Relaxed structures: Pm-3m CsBr(110) on R-3m RbLuSe2(10-14)

3 cells of CsBr(110) on 2 of RbLuSe2(10-14), with [001] along [1-210]; the film is strained by +1.6% and −3.7% in the plane and +0.7% along its normal. The learned potential PET-MAD placed the film on the substrate, for up to three pairs of terminations. DFT then relaxed up to 6 Å on each side of the interface, with the rest of the substrate held and the rest of the film rigid, and the same atoms of each slab alone.

The interface (18 Br, 18 Cs, 12 Lu, 12 Rb and 24 Se atoms), relaxed in r2SCAN+rVV10:
84
Lattice="4.111 0 0 0 18.4147 0 0 0 48" pbc="T T F"
Se 0.003 2.718 6.92
Rb 2.063 9.156 6.902
Se 0.003 11.925 6.92
Rb 2.063 18.363 6.902
Lu 2.056 4.482 7.44
Se 0.002 6.46 7.392
Lu 2.056 13.689 7.44
Se 0.002 15.667 7.392
Se 2.057 4.546 10.131
Se 2.057 13.753 10.131
Rb 0.002 1.831 10.19
Lu 4.11 6.516 10.216
Rb 0.002 11.038 10.19
Lu 4.11 15.723 10.216
Se 2.055 8.411 10.432
Se 2.055 17.618 10.432
Se 0 6.386 13.061
Se 0 15.594 13.061
Rb 2.055 3.701 13.292
Lu 2.055 8.305 13.292
Rb 2.055 12.908 13.292
Lu 2.055 17.512 13.292
Se 0 1.016 13.523
Se 0 10.223 13.523
Se 2.055 8.222 16.112
Se 2.055 17.429 16.112
Lu 0 0.933 16.342
Rb 0 5.536 16.342
Lu 0 10.14 16.342
Rb 0 14.744 16.342
Se 2.055 2.851 16.573
Se 2.055 12.058 16.573
Se 0.003 0.835 19.187
Se 0.003 10.066 19.211
Lu 2.058 2.704 19.347
Se 0.003 4.672 19.399
Rb 2.058 7.437 19.368
Rb 2.06 16.561 19.427
Lu 2.058 11.97 19.469
Se 0.003 13.873 19.671
Lu 0.004 4.716 22.021
Se 2.059 2.819 22.178
Se 2.061 11.959 22.348
Lu 0.005 13.943 22.475
Se 2.059 6.446 22.614
Rb 0.003 0.207 22.662
Rb 0.004 9.167 22.656
Se 2.06 15.802 22.662
Br 0.018 13.821 25.509
Br 0.034 1.509 25.889
Cs 2.084 4.733 25.851
Cs 2.076 10.896 25.899
Br 0.025 7.934 25.969
Cs 2.091 16.868 25.977
Cs 2.092 1.623 28.859
Br 0.034 4.7 28.884
Cs 2.088 7.793 28.888
Br 0.032 10.925 28.915
Cs 2.091 13.893 28.869
Br 0.037 16.894 28.94
Br 0.04 1.636 31.926
Cs 2.095 4.705 31.926
Br 0.04 7.774 31.926
Cs 2.095 10.844 31.926
Br 0.04 13.913 31.926
Cs 2.095 16.982 31.926
Cs 2.095 1.636 34.968
Br 0.04 4.705 34.968
Cs 2.095 7.774 34.968
Br 0.04 10.844 34.968
Cs 2.095 13.913 34.968
Br 0.04 16.982 34.968
Br 0.037 1.638 38.035
Cs 2.101 4.711 38.019
Br 0.037 7.776 38.035
Cs 2.101 10.85 38.019
Br 0.037 13.914 38.035
Cs 2.101 16.988 38.019
Cs 2.098 1.636 41.048
Cs 2.098 7.774 41.048
Cs 2.098 13.913 41.048
Br 0.039 4.702 41.066
Br 0.039 10.84 41.066
Br 0.039 16.979 41.066

The strained slab of Pm-3m CsBr(110) alone (18 Br and 18 Cs atoms), relaxed in r2SCAN+rVV10:
36
Lattice="4.111 0 0 0 18.4147 0 0 0 28.8" pbc="T T F"
Br 0.034 1.642 6.783
Cs 2.094 4.712 6.801
Br 0.032 7.778 6.779
Cs 2.089 10.846 6.801
Br 0.038 13.908 6.781
Cs 2.098 16.989 6.799
Cs 2.09 1.635 9.825
Br 0.034 4.708 9.815
Cs 2.092 7.773 9.825
Br 0.035 10.845 9.811
Cs 2.094 13.909 9.822
Br 0.039 16.982 9.816
Br 0.035 1.644 12.882
Cs 2.091 4.713 12.882
Br 0.035 7.782 12.882
Cs 2.091 10.851 12.882
Br 0.035 13.921 12.882
Cs 2.091 16.99 12.882
Cs 2.091 1.644 15.923
Br 0.035 4.713 15.923
Cs 2.091 7.782 15.923
Br 0.035 10.851 15.923
Cs 2.091 13.921 15.923
Br 0.035 16.99 15.923
Br 0.033 1.646 18.99
Cs 2.097 4.719 18.975
Br 0.033 7.784 18.99
Cs 2.097 10.858 18.975
Br 0.033 13.922 18.99
Cs 2.097 16.996 18.975
Cs 2.094 1.644 22.003
Br 0.035 4.71 22.021
Cs 2.094 7.782 22.003
Br 0.035 10.848 22.021
Cs 2.094 13.921 22.003
Br 0.035 16.987 22.021
